Relaxed structures from a DFT study of an N vacancy near the interface of Si3N4 on the polar faces of GaN

They can include metastable forms and reference structures, such as a clean host or a free molecule. Learned potentials proposed many of the starting structures, and made any amorphous part.

A periodic cell (Ga75H21N145Si50, charge +1), relaxed in r2SCAN:
291
Lattice="11.4786 0 0 -0.4415 11.4701 0 -0.2932 -0.2245 23.9293" pbc="T T T"
H 7.263 10.293 0.028
N 10.159 1.226 0.448
N 0.03 6.625 0.546
N 9.181 4.4 0.688
N 6.991 1.961 0.802
N 3.836 2.709 0.839
N 0.76 3.562 0.838
N 6.129 4.978 0.764
N 2.162 8.854 0.838
N 10.537 9.63 0.79
N 4.3 11.088 0.781
N 1.682 0.425 0.854
N 3.054 5.773 0.873
N 8.301 7.351 0.93
N 5.263 8.076 0.896
N 7.42 10.399 1.02
Ga 8.738 2.493 1.244
Ga 10.132 7.833 1.342
Ga 9.234 10.968 1.322
Ga 6.526 0.267 1.44
Ga 0.4 1.676 1.356
Ga 5.688 3.168 1.401
Ga 10.949 4.87 1.415
Ga 4.751 6.258 1.408
Ga 1.779 7.025 1.363
Ga 0.836 10.177 1.393
Ga 3.372 0.897 1.451
Ga 2.58 4.079 1.46
Ga 7.843 5.554 1.455
Ga 3.914 9.336 1.489
Ga 6.997 8.61 1.559
N 0.352 1.734 3.34
N 8.795 2.493 3.27
N 10.965 4.826 3.341
N 10.102 7.837 3.314
N 9.223 10.923 3.313
N 6.531 0.188 3.399
N 3.47 0.941 3.407
N 5.65 3.253 3.366
N 2.567 3.996 3.407
N 7.872 5.542 3.382
N 4.812 6.312 3.383
N 1.687 7.085 3.358
N 3.906 9.359 3.412
N 0.804 10.114 3.378
N 7.002 8.605 3.47
Ga 7.009 1.989 3.948
Ga 1.678 0.444 3.983
Ga 10.091 1.228 3.99
Ga 3.898 2.728 4.021
Ga 0.802 3.501 3.99
Ga 9.207 4.256 3.971
Ga 6.096 5.022 4.01
Ga 3.022 5.8 3.972
Ga -0.057 6.594 4.007
Ga 8.35 7.325 4.006
Ga 2.121 8.857 4.018
Ga 10.524 9.626 3.986
Ga 7.453 10.423 4.002
Ga 4.342 11.152 4.05
Ga 5.225 8.077 4.051
N 7.003 1.98 5.926
N 9.211 4.261 5.928
N 3.017 5.801 5.944
N 1.68 0.443 5.966
N 10.093 1.206 5.962
N 3.896 2.736 5.975
N 0.808 3.499 5.951
N 6.106 5.025 5.956
N -0.07 6.568 5.972
N 8.338 7.33 5.965
N 5.225 8.091 5.99
N 2.128 8.872 5.974
N 10.518 9.6 5.985
N 7.455 10.409 5.961
N 4.342 11.154 5.998
Ga 7.873 5.53 6.547
Ga 6.557 0.205 6.593
Ga 3.444 0.959 6.612
Ga 0.379 1.724 6.62
Ga 8.758 2.478 6.574
Ga 5.668 3.235 6.583
Ga 2.575 4.018 6.591
Ga 10.975 4.766 6.577
Ga 4.779 6.295 6.589
Ga 1.715 7.082 6.58
Ga 10.088 7.824 6.625
Ga 6.998 8.624 6.563
Ga 3.895 9.368 6.606
Ga 0.806 10.139 6.618
Ga 9.214 10.897 6.608
N 8.753 2.493 8.53
N 5.668 3.24 8.537
N 10.982 4.795 8.531
N 7.881 5.564 8.487
N 4.778 6.292 8.539
N 1.686 7.102 8.526
N 7.027 8.625 8.511
N 3.898 9.355 8.548
N 6.552 0.191 8.558
N 3.451 0.969 8.572
N 0.387 1.732 8.599
N 2.574 4.023 8.552
N 0.817 10.146 8.601
N 9.219 10.901 8.58
Ga 9.198 4.294 9.119
Ga -0.089 6.61 9.097
Ga 8.363 7.344 9.081
Ga 5.242 8.078 9.135
Ga 10.082 1.254 9.202
Ga 6.986 1.979 9.187
Ga 3.9 2.758 9.214
Ga 0.838 3.522 9.243
Ga 6.118 5.021 9.153
Ga 3.001 5.802 9.195
Ga 2.145 8.858 9.23
Ga 7.439 10.399 9.199
Ga 4.322 11.142 9.176
Ga 1.727 0.471 9.29
Ga 10.595 9.868 9.4
N 9.198 4.348 11.037
N -0.075 6.664 11.015
N 8.374 7.395 10.992
N 10.062 1.25 11.137
N 6.145 4.996 11.099
N 3 5.814 11.135
N 5.255 8.052 11.066
N 4.278 11.101 11.11
N 6.993 1.969 11.151
N 3.898 2.769 11.166
N 0.826 3.542 11.233
N 2.152 8.845 11.178
N 7.432 10.404 11.159
N 1.719 0.439 11.264
N 10.56 9.772 11.349
Ga 10.957 4.882 11.637
Ga 6.472 0.166 11.718
Ga 8.77 2.576 11.696
Ga 7.877 5.633 11.699
Ga 4.796 6.258 11.702
Ga 10.097 7.913 11.738
Ga 7.005 8.593 11.69
Ga 5.669 3.227 11.778
Ga 1.674 7.064 11.803
Ga 3.944 9.289 11.752
Ga 3.495 0.977 11.868
Ga 0.351 1.725 11.857
Ga 2.605 4.062 11.926
Ga 9.103 11.031 11.915
Ga 0.965 10.122 12.043
H 3.739 1.119 13.442
H 0.212 1.518 13.389
N 6.107 0.006 13.547
N 8.952 2.958 13.542
N 10.801 5.213 13.565
N 8.094 5.787 13.609
N 5.017 6.105 13.593
N 10.002 7.832 13.623
N 6.99 8.28 13.573
N 1.401 7.136 13.721
N 4.065 8.686 13.733
N 2.955 4.282 13.794
N 9.034 -0.007 13.93
N 5.584 3.138 13.861
H -0.006 4.546 13.984
N 1.573 9.821 13.959
H 6.555 3.389 14.083
Si 9.158 4.581 14.069
Si 8.405 7.427 14.145
H 4.269 9.621 14.123
Si 5.501 7.612 14.188
Si -0.213 6.844 14.263
H 0.451 2.662 14.447
Si 4.559 4.653 14.355
Si 2.39 8.336 14.477
H 9.332 10.971 14.491
Si 5.607 1.335 14.584
Si 6.963 11.177 14.62
Si 8.841 1.726 14.711
N 0.552 3.41 15.137
N 7.266 1.377 15.278
Si 2.177 3.908 15.263
Si 0.895 10.601 15.255
N 1.521 0.808 15.502
N 9.21 4.336 15.734
N 10.669 10.646 15.673
N 3.371 2.738 15.84
N 8.471 7.859 15.849
N 4.661 0.459 15.899
N 10.103 1.841 15.902
N 5.698 7.65 15.896
N 6.594 10.172 15.922
N -0.385 6.79 16.008
N 4.712 4.832 16.084
Si 10.618 3.466 16.166
N 2.807 8.04 16.159
Si -0.101 0.805 16.284
Si 3.022 1.177 16.276
H 9.039 5.117 16.354
N 1.955 5.257 16.39
Si 7.041 8.586 16.442
Si 9.806 7.582 16.896
Si 4.378 7.924 16.895
N 1.288 10.022 16.889
Si 5.273 10.862 16.919
Si 4.54 3.34 16.979
H 6.431 2.064 17.071
Si 3.448 5.391 17.201
Si 0.503 5.751 17.151
Si -0.365 10.194 17.297
N 4.248 9.573 17.522
N 11.076 4.208 17.608
Si 2.511 9.164 17.601
N 5.696 2.358 17.719
H 6.811 6.04 17.834
N 2.595 1.349 17.923
N 10.301 8.912 17.937
N -0.144 0.313 18.001
N 9.398 6.429 18.083
N 4.066 6.696 18.096
N 6.853 0.115 18.171
N 3.495 3.998 18.193
N 7.087 8.763 18.152
H 2.056 0.604 18.338
N 0.605 6.746 18.585
H 8.734 2.135 18.674
Si 7.927 5.985 18.793
Si 2.673 2.726 18.935
Si 7.373 10.356 18.882
Si 10.063 3.881 19.05
N 9.646 2.2 19.118
Si 5.911 1.269 19.153
N 8.356 4.42 19.334
N 2.109 8.845 19.333
Si 10.363 0.679 19.419
Si 10.567 6.506 19.37
N 8.98 10.667 19.502
Si 10.11 9.29 19.644
Si 6.503 8.119 19.72
Si 4.278 6.271 19.824
Si 1.606 7.263 19.941
N 4.978 -0.074 19.952
N 1.3 3.021 19.965
N 3.818 2.292 20.116
N 10.931 4.972 20.073
N 5.428 4.896 20.167
N 7.499 6.854 20.246
N 2.566 5.855 20.269
N 9.899 7.764 20.317
N 4.895 7.918 20.271
N 6.642 9.747 20.318
N 6.403 2.467 20.37
Si 7.117 4.032 20.436
N 2.143 0.314 20.505
Si 1.127 4.647 20.612
N -0.027 9.882 20.596
Si 1.718 10.058 20.583
Si 3.777 0.733 20.795
Si 4.897 3.361 20.756
Si 4.781 9.728 20.805
N 10.989 0.93 21.135
Si 1.13 1.591 21.053
H -0.387 10.694 21.114
Si 8.694 7.366 21.471
H 0.164 8.227 21.522
N 0.704 7.363 21.563
N 3.137 9.869 21.678
Si 7.26 10.087 21.919
N 8.364 0.278 22.148
N 7.363 4.297 22.175
N 0.775 4.823 22.323
N 8.205 8.738 22.327
N 4.516 3.631 22.415
N 9.547 6.02 22.365
N 5.53 10.139 22.408
H 7.56 0.822 22.487
N 4.077 0.932 22.473
Si 9.803 1.251 22.496
N 1.673 2.292 22.54
N 10.119 3.027 22.524
H 5.493 6.118 22.567
Si -0.163 6.232 22.646
Si 8.968 4.39 22.837
Si 5.786 4.719 22.94
Si 3.427 2.399 23.045
Si 0.38 3.345 23.042
Si 4.05 10.82 22.957
H 1.923 8.632 23.745
H 10.174 9.394 23.698
H 7.954 7.284 23.848
H 5.012 7.91 23.805

A periodic cell (Ga75H21N145Si50, charge +3), relaxed in HSE06:
291
Lattice="11.4786 0 0 -0.4415 11.4701 0 -0.2932 -0.2245 23.9293" pbc="T T T"
H 7.21 10.315 0.019
N 10.158 1.23 0.441
N 0.025 6.623 0.549
N 9.182 4.396 0.68
N 6.991 1.964 0.832
N 3.837 2.71 0.834
N 0.76 3.557 0.831
N 6.126 4.979 0.753
N 2.164 8.854 0.823
N 10.531 9.628 0.799
N 4.301 11.087 0.776
N 1.683 0.431 0.871
N 3.055 5.768 0.899
N 8.304 7.353 0.945
N 5.257 8.076 0.89
N 7.407 10.404 1.005
Ga 8.74 2.492 1.226
Ga 0.396 1.677 1.343
Ga 1.783 7.027 1.333
Ga 10.134 7.828 1.336
Ga 9.218 10.977 1.283
Ga 6.518 0.269 1.437
Ga 3.379 0.9 1.436
Ga 5.683 3.173 1.387
Ga 2.577 4.069 1.448
Ga 10.948 4.861 1.388
Ga 7.838 5.545 1.428
Ga 4.757 6.257 1.393
Ga 0.842 10.178 1.361
Ga 6.986 8.619 1.534
Ga 3.912 9.338 1.477
N 0.348 1.729 3.34
N 8.794 2.496 3.27
N 10.964 4.81 3.326
N 1.702 7.088 3.346
N 9.206 10.94 3.288
N 6.528 0.187 3.403
N 3.473 0.94 3.403
N 5.646 3.252 3.364
N 2.565 3.991 3.405
N 7.865 5.528 3.366
N 4.818 6.313 3.381
N 10.098 7.837 3.361
N 3.9 9.361 3.408
N 0.816 10.117 3.357
N 6.985 8.616 3.455
Ga 7.006 1.99 3.928
Ga 3.031 5.792 3.945
Ga -0.02 6.557 3.939
Ga 8.294 7.311 3.935
Ga 10.529 9.684 3.902
Ga 1.684 0.448 3.959
Ga 10.085 1.235 3.977
Ga 3.897 2.724 4.007
Ga 0.805 3.49 3.975
Ga 9.206 4.252 3.953
Ga 6.089 5.013 3.995
Ga 5.211 8.079 4.036
Ga 2.12 8.86 4.002
Ga 7.447 10.429 3.987
Ga 4.34 11.153 4.04
N 7.004 1.977 5.921
N 0.808 3.495 5.949
N 9.212 4.265 5.925
N 3.021 5.794 5.937
N 8.308 7.325 5.949
N 10.524 9.647 5.94
N 1.682 0.438 5.961
N 10.089 1.206 5.964
N 3.896 2.732 5.97
N 6.109 5.02 5.952
N -0.051 6.551 5.959
N 5.217 8.091 5.987
N 2.119 8.869 5.971
N 7.458 10.407 5.961
N 4.343 11.15 5.996
Ga 10.092 7.846 6.105
Ga 7.87 5.516 6.523
Ga 6.979 8.637 6.542
Ga 6.555 0.206 6.585
Ga 3.447 0.956 6.596
Ga 0.379 1.715 6.601
Ga 8.752 2.478 6.562
Ga 5.666 3.225 6.564
Ga 2.578 4.011 6.577
Ga 10.973 4.75 6.555
Ga 4.783 6.29 6.569
Ga 1.735 7.08 6.557
Ga 3.887 9.373 6.594
Ga 0.81 10.142 6.607
Ga 9.204 10.907 6.606
N 8.746 2.505 8.527
N 5.662 3.216 8.526
N 10.985 4.757 8.522
N 7.876 5.537 8.476
N 4.809 6.288 8.533
N 1.743 7.093 8.517
N 6.976 8.648 8.504
N 3.865 9.364 8.543
N 6.558 0.183 8.559
N 3.459 0.959 8.563
N 0.383 1.699 8.593
N 2.576 4.013 8.552
N 0.793 10.121 8.605
N 9.217 10.889 8.591
Ga 9.199 4.285 9.146
Ga 5.168 8.096 9.143
Ga 10.062 1.278 9.203
Ga 6.984 1.969 9.192
Ga 3.903 2.739 9.217
Ga 6.09 4.964 9.162
Ga 3.074 5.769 9.202
Ga 0.229 6.317 9.244
Ga 7.952 7.24 9.217
Ga 7.436 10.41 9.23
Ga 4.329 11.14 9.183
Ga 1.756 0.469 9.285
Ga 0.864 3.45 9.253
Ga 2.134 8.864 9.258
Ga 10.644 10.104 9.535
N -0.062 6.641 11.044
N 8.361 7.389 11.012
N 10.057 1.241 11.139
N 9.201 4.345 11.054
N 6.149 4.986 11.102
N 3.006 5.805 11.138
N 5.254 8.047 11.069
N 4.282 11.09 11.114
N 1.715 0.42 11.248
N 6.992 1.968 11.152
N 3.899 2.759 11.165
N 0.829 3.529 11.233
N 2.149 8.836 11.196
N 7.434 10.405 11.184
N 10.559 9.79 11.407
Ga 6.465 0.174 11.741
Ga 8.764 2.567 11.716
Ga 10.952 4.841 11.699
Ga 4.804 6.251 11.725
Ga 10.101 7.916 11.74
Ga 6.985 8.614 11.739
Ga 5.663 3.211 11.802
Ga 7.872 5.601 11.754
Ga 3.945 9.287 11.78
Ga 3.491 0.966 11.873
Ga 0.354 1.705 11.86
Ga 2.615 4.048 11.944
Ga 1.706 7.062 11.855
Ga 9.084 11.05 11.985
Ga 0.988 10.121 12.097
H 3.666 1.091 13.443
H 0.221 1.487 13.394
N 6.118 0.037 13.567
N 8.957 2.955 13.553
N 10.81 5.199 13.596
N 8.1 5.773 13.636
N 5.028 6.09 13.603
N 9.999 7.808 13.612
N 6.989 8.259 13.59
N 1.4 7.141 13.742
N 4.068 8.676 13.744
N 2.954 4.286 13.801
N 5.584 3.129 13.874
N 9.042 -0.002 13.958
H -0.007 4.533 14.038
N 1.583 9.819 13.976
H 6.552 3.387 14.096
Si 9.166 4.571 14.102
H 4.276 9.601 14.149
Si 8.407 7.416 14.169
Si 5.5 7.595 14.212
Si -0.214 6.837 14.284
Si 4.556 4.642 14.377
H 0.472 2.643 14.486
Si 2.395 8.335 14.507
H 9.34 10.983 14.529
Si 5.631 1.351 14.63
Si 6.967 11.192 14.647
Si 8.856 1.736 14.742
N 0.562 3.411 15.15
N 7.283 1.384 15.307
Si 2.185 3.915 15.284
Si 0.907 10.603 15.275
N 1.533 0.809 15.511
N 10.682 10.648 15.679
N 3.383 2.745 15.84
N 9.217 4.318 15.757
N 4.672 0.472 15.91
N 10.126 1.841 15.911
N 5.702 7.647 15.91
N 8.476 7.861 15.856
N 6.593 10.172 15.928
N -0.39 6.786 16.015
N 4.707 4.835 16.096
Si 10.635 3.461 16.189
N 2.815 8.039 16.174
Si -0.084 0.802 16.3
Si 3.032 1.186 16.286
H 9.038 5.088 16.387
N 1.954 5.262 16.401
Si 7.045 8.589 16.453
Si 9.808 7.581 16.912
Si 4.386 7.927 16.915
N 1.293 10.018 16.896
Si 5.279 10.866 16.936
Si 4.54 3.343 16.997
H 6.436 2.069 17.093
Si 3.445 5.397 17.214
Si 0.499 5.751 17.167
Si -0.36 10.191 17.306
N 4.249 9.577 17.523
N 11.083 4.216 17.622
Si 2.517 9.164 17.614
N 5.69 2.355 17.729
H 6.815 6.046 17.848
N 2.592 1.362 17.923
N 10.303 8.91 17.941
N -0.134 0.309 18.007
N 9.404 6.423 18.091
N 4.067 6.7 18.107
N 6.847 0.117 18.179
N 3.497 4.004 18.204
N 7.088 8.767 18.157
H 2.058 0.615 18.341
N 0.606 6.751 18.589
H 8.728 2.148 18.729
Si 7.933 5.987 18.805
Si 2.68 2.728 18.945
Si 7.373 10.36 18.887
N 9.664 2.208 19.117
Si 10.07 3.888 19.063
Si 5.899 1.273 19.163
N 8.365 4.423 19.346
N 2.116 8.845 19.337
Si 10.37 0.681 19.422
Si 10.572 6.512 19.381
N 8.983 10.671 19.498
Si 10.111 9.295 19.646
Si 6.506 8.119 19.723
Si 4.282 6.274 19.832
Si 1.609 7.264 19.941
N 4.984 -0.081 19.958
N 1.313 3.029 19.975
N 3.836 2.279 20.109
N 10.941 4.979 20.084
N 5.432 4.898 20.183
N 2.568 5.859 20.273
N 7.501 6.854 20.254
N 9.896 7.771 20.322
N 4.899 7.921 20.273
N 6.648 9.746 20.322
N 6.408 2.472 20.372
Si 7.115 4.041 20.437
N 2.145 0.315 20.5
Si 1.139 4.658 20.616
N -0.021 9.885 20.591
Si 1.723 10.06 20.579
Si 3.779 0.722 20.798
Si 4.904 3.355 20.757
Si 4.787 9.73 20.804
N 10.997 0.931 21.137
Si 1.138 1.595 21.05
H -0.378 10.697 21.107
Si 8.692 7.369 21.472
H 0.153 8.221 21.501
N 0.697 7.36 21.552
N 3.143 9.88 21.673
Si 7.268 10.082 21.918
N 8.375 0.272 22.147
N 7.363 4.3 22.176
N 0.78 4.826 22.328
N 8.203 8.732 22.342
H 7.562 0.83 22.423
N 4.515 3.627 22.413
N 9.545 6.022 22.368
N 5.537 10.139 22.408
N 4.076 0.932 22.475
Si 9.809 1.253 22.484
N 1.676 2.292 22.54
N 10.122 3.026 22.523
H 5.484 6.122 22.565
Si -0.17 6.228 22.629
Si 8.97 4.39 22.825
Si 5.783 4.721 22.922
Si 4.055 10.822 22.947
Si 3.426 2.399 23.036
Si 0.38 3.344 23.031
H 1.932 8.633 23.731
H 10.158 9.372 23.709
H 5.001 7.908 23.801
H 7.973 7.297 23.862

A periodic cell (Ga75H21N145Si50, charge +2, net moment 1 μB), relaxed in HSE06:
291
Lattice="11.4786 0 0 -0.4415 11.4701 0 -0.2932 -0.2245 23.9293" pbc="T T T"
H 7.234 10.303 0.024
N 10.159 1.228 0.445
N 0.026 6.624 0.543
N 9.182 4.398 0.682
N 6.992 1.962 0.828
N 3.837 2.71 0.835
N 0.76 3.559 0.832
N 6.127 4.978 0.758
N 2.163 8.854 0.834
N 10.533 9.63 0.796
N 4.301 11.085 0.776
N 1.683 0.428 0.874
N 3.053 5.77 0.897
N 8.302 7.353 0.936
N 5.26 8.076 0.897
N 7.413 10.4 1.012
Ga 8.74 2.493 1.236
Ga 1.779 7.026 1.349
Ga 10.132 7.831 1.336
Ga 9.225 10.972 1.302
Ga 6.522 0.266 1.441
Ga 3.377 0.899 1.444
Ga 0.398 1.678 1.351
Ga 5.685 3.171 1.395
Ga 10.949 4.866 1.398
Ga 7.84 5.55 1.44
Ga 4.754 6.257 1.403
Ga 0.838 10.177 1.381
Ga 2.578 4.072 1.455
Ga 6.992 8.614 1.549
Ga 3.913 9.337 1.485
N 0.349 1.733 3.341
N 8.796 2.495 3.271
N 10.964 4.819 3.332
N 10.1 7.836 3.329
N 9.214 10.931 3.301
N 6.529 0.187 3.404
N 3.472 0.94 3.406
N 5.648 3.253 3.366
N 2.566 3.992 3.407
N 7.869 5.535 3.373
N 4.815 6.312 3.385
N 1.693 7.086 3.353
N 3.903 9.359 3.412
N 0.809 10.115 3.371
N 6.994 8.61 3.465
Ga 7.007 1.989 3.937
Ga 10.525 9.651 3.941
Ga 1.681 0.447 3.97
Ga 10.087 1.231 3.984
Ga 3.898 2.726 4.015
Ga 0.803 3.496 3.983
Ga 9.207 4.254 3.961
Ga 6.093 5.017 4.003
Ga 3.026 5.795 3.957
Ga -0.042 6.578 3.97
Ga 8.325 7.318 3.968
Ga 5.218 8.078 4.045
Ga 2.12 8.858 4.011
Ga 7.45 10.425 3.996
Ga 4.341 11.152 4.047
N 7.003 1.978 5.924
N 9.211 4.263 5.927
N 3.018 5.796 5.94
N 1.681 0.441 5.964
N 10.091 1.206 5.964
N 3.896 2.733 5.974
N 0.807 3.497 5.951
N 6.107 5.022 5.955
N -0.058 6.557 5.963
N 8.319 7.326 5.956
N 5.221 8.09 5.99
N 2.123 8.87 5.974
N 10.522 9.628 5.959
N 7.456 10.407 5.963
N 4.342 11.151 5.999
Ga 10.091 7.837 6.362
Ga 7.871 5.52 6.537
Ga 6.555 0.205 6.59
Ga 3.446 0.957 6.606
Ga 0.379 1.719 6.612
Ga 8.754 2.478 6.569
Ga 5.667 3.23 6.575
Ga 2.576 4.014 6.585
Ga 10.973 4.755 6.567
Ga 4.781 6.291 6.581
Ga 1.728 7.081 6.57
Ga 6.986 8.631 6.555
Ga 3.891 9.37 6.602
Ga 0.811 10.142 6.613
Ga 9.207 10.904 6.609
N 8.75 2.498 8.53
N 5.665 3.228 8.533
N 10.983 4.773 8.527
N 7.876 5.547 8.483
N 4.791 6.288 8.538
N 1.716 7.096 8.523
N 6.999 8.635 8.509
N 3.883 9.357 8.548
N 6.555 0.186 8.56
N 3.455 0.962 8.569
N 0.385 1.716 8.596
N 2.575 4.017 8.552
N 0.806 10.134 8.602
N 9.217 10.895 8.586
Ga 9.197 4.287 9.134
Ga 5.206 8.082 9.143
Ga 10.073 1.264 9.204
Ga 6.984 1.974 9.191
Ga 3.901 2.747 9.216
Ga 0.851 3.488 9.249
Ga 6.102 4.993 9.16
Ga 3.034 5.783 9.201
Ga 0.061 6.471 9.172
Ga 8.166 7.294 9.151
Ga 2.14 8.86 9.244
Ga 7.437 10.404 9.217
Ga 4.325 11.139 9.181
Ga 1.739 0.469 9.288
Ga 10.616 9.97 9.464
N 9.2 4.345 11.047
N -0.068 6.647 11.039
N 8.362 7.388 11.013
N 10.059 1.244 11.138
N 6.145 4.987 11.103
N 3.003 5.807 11.14
N 5.252 8.046 11.071
N 4.28 11.091 11.114
N 6.992 1.967 11.153
N 3.897 2.761 11.166
N 0.828 3.533 11.233
N 2.149 8.838 11.187
N 7.432 10.401 11.174
N 1.716 0.426 11.254
N 10.557 9.777 11.378
Ga 6.468 0.169 11.732
Ga 8.766 2.569 11.707
Ga 10.955 4.857 11.672
Ga 7.872 5.612 11.731
Ga 4.8 6.251 11.717
Ga 10.097 7.91 11.74
Ga 6.992 8.6 11.719
Ga 5.664 3.216 11.791
Ga 1.69 7.06 11.833
Ga 3.942 9.284 11.767
Ga 3.492 0.968 11.87
Ga 0.353 1.712 11.855
Ga 2.61 4.053 11.936
Ga 9.093 11.039 11.95
Ga 0.974 10.12 12.07
H 3.691 1.099 13.444
H 0.217 1.5 13.392
N 8.954 2.955 13.549
N 6.115 0.029 13.561
N 10.806 5.202 13.584
N 8.097 5.775 13.625
N 5.024 6.091 13.601
N 9.997 7.814 13.619
N 6.987 8.264 13.585
N 1.397 7.14 13.734
N 4.064 8.676 13.74
N 2.953 4.284 13.8
N 9.038 -0.002 13.947
N 5.582 3.129 13.873
H -0.008 4.537 14.017
N 1.576 9.818 13.968
H 6.55 3.386 14.093
Si 9.164 4.573 14.087
H 4.271 9.604 14.138
Si 8.404 7.415 14.16
Si 5.498 7.598 14.202
Si -0.217 6.838 14.275
Si 4.554 4.643 14.37
H 0.466 2.65 14.474
Si 2.39 8.336 14.494
H 9.335 10.981 14.513
Si 5.625 1.347 14.614
Si 6.966 11.188 14.637
Si 8.852 1.732 14.729
N 0.56 3.409 15.148
N 7.278 1.381 15.298
Si 2.183 3.914 15.278
Si 0.903 10.602 15.267
N 1.53 0.807 15.51
N 9.216 4.323 15.745
N 10.679 10.649 15.676
N 3.378 2.745 15.842
N 4.669 0.471 15.906
N 10.12 1.841 15.906
N 5.698 7.648 15.904
N 8.471 7.857 15.854
N 6.593 10.173 15.926
N -0.391 6.785 16.012
N 4.705 4.833 16.093
Si 10.629 3.463 16.179
N 2.811 8.04 16.168
Si -0.088 0.804 16.293
Si 3.03 1.184 16.283
H 9.041 5.098 16.371
N 1.952 5.26 16.4
Si 7.041 8.588 16.446
Si 9.806 7.58 16.905
Si 4.382 7.927 16.906
N 1.29 10.019 16.893
Si 5.277 10.866 16.928
Si 4.537 3.342 16.992
H 6.427 2.062 17.085
Si 3.444 5.395 17.21
Si 0.496 5.75 17.16
Si -0.363 10.193 17.301
N 4.247 9.576 17.519
N 11.077 4.215 17.616
Si 2.514 9.162 17.605
N 5.688 2.354 17.725
H 6.813 6.046 17.845
N 2.592 1.359 17.923
N 10.301 8.911 17.937
N -0.138 0.31 18.004
N 9.403 6.425 18.089
N 4.065 6.7 18.103
N 6.844 0.117 18.176
N 3.497 4.003 18.204
N 7.085 8.767 18.154
H 2.055 0.614 18.339
N 0.604 6.75 18.586
H 8.731 2.146 18.713
Si 7.932 5.988 18.801
Si 2.679 2.727 18.943
Si 7.37 10.36 18.882
N 9.66 2.207 19.117
Si 10.068 3.888 19.057
Si 5.898 1.274 19.159
N 8.362 4.424 19.343
N 2.114 8.844 19.333
Si 10.369 0.681 19.42
Si 10.57 6.511 19.378
N 8.981 10.671 19.496
Si 10.109 9.295 19.64
Si 6.505 8.12 19.72
Si 4.279 6.274 19.827
Si 1.606 7.263 19.937
N 4.982 -0.078 19.956
N 1.311 3.028 19.972
N 3.832 2.28 20.111
N 10.939 4.978 20.079
N 5.429 4.899 20.181
N 7.5 6.855 20.25
N 2.566 5.859 20.269
N 9.895 7.771 20.318
N 4.898 7.922 20.27
N 6.645 9.747 20.319
N 6.405 2.474 20.368
Si 7.113 4.042 20.437
N 2.143 0.316 20.5
Si 1.135 4.656 20.613
N -0.023 9.885 20.586
Si 1.721 10.06 20.575
Si 3.777 0.722 20.799
Si 4.902 3.357 20.757
Si 4.786 9.732 20.802
N 10.995 0.93 21.137
Si 1.136 1.595 21.051
H -0.38 10.697 21.103
N 0.696 7.359 21.549
Si 8.691 7.369 21.47
H 0.15 8.219 21.498
N 3.142 9.881 21.669
Si 7.265 10.084 21.916
N 8.373 0.271 22.149
N 7.363 4.299 22.176
N 0.777 4.825 22.325
N 8.201 8.733 22.333
H 7.564 0.825 22.445
N 4.516 3.626 22.413
N 9.545 6.021 22.364
N 5.534 10.139 22.404
N 4.075 0.931 22.475
Si 9.809 1.251 22.492
N 1.675 2.293 22.54
N 10.121 3.026 22.525
H 5.484 6.117 22.565
Si -0.169 6.228 22.632
Si 8.969 4.39 22.83
Si 5.783 4.718 22.929
Si 4.054 10.821 22.95
Si 3.426 2.399 23.039
Si 0.379 3.345 23.035
H 1.926 8.634 23.743
H 10.168 9.386 23.705
H 5.007 7.908 23.808
H 7.961 7.292 23.854
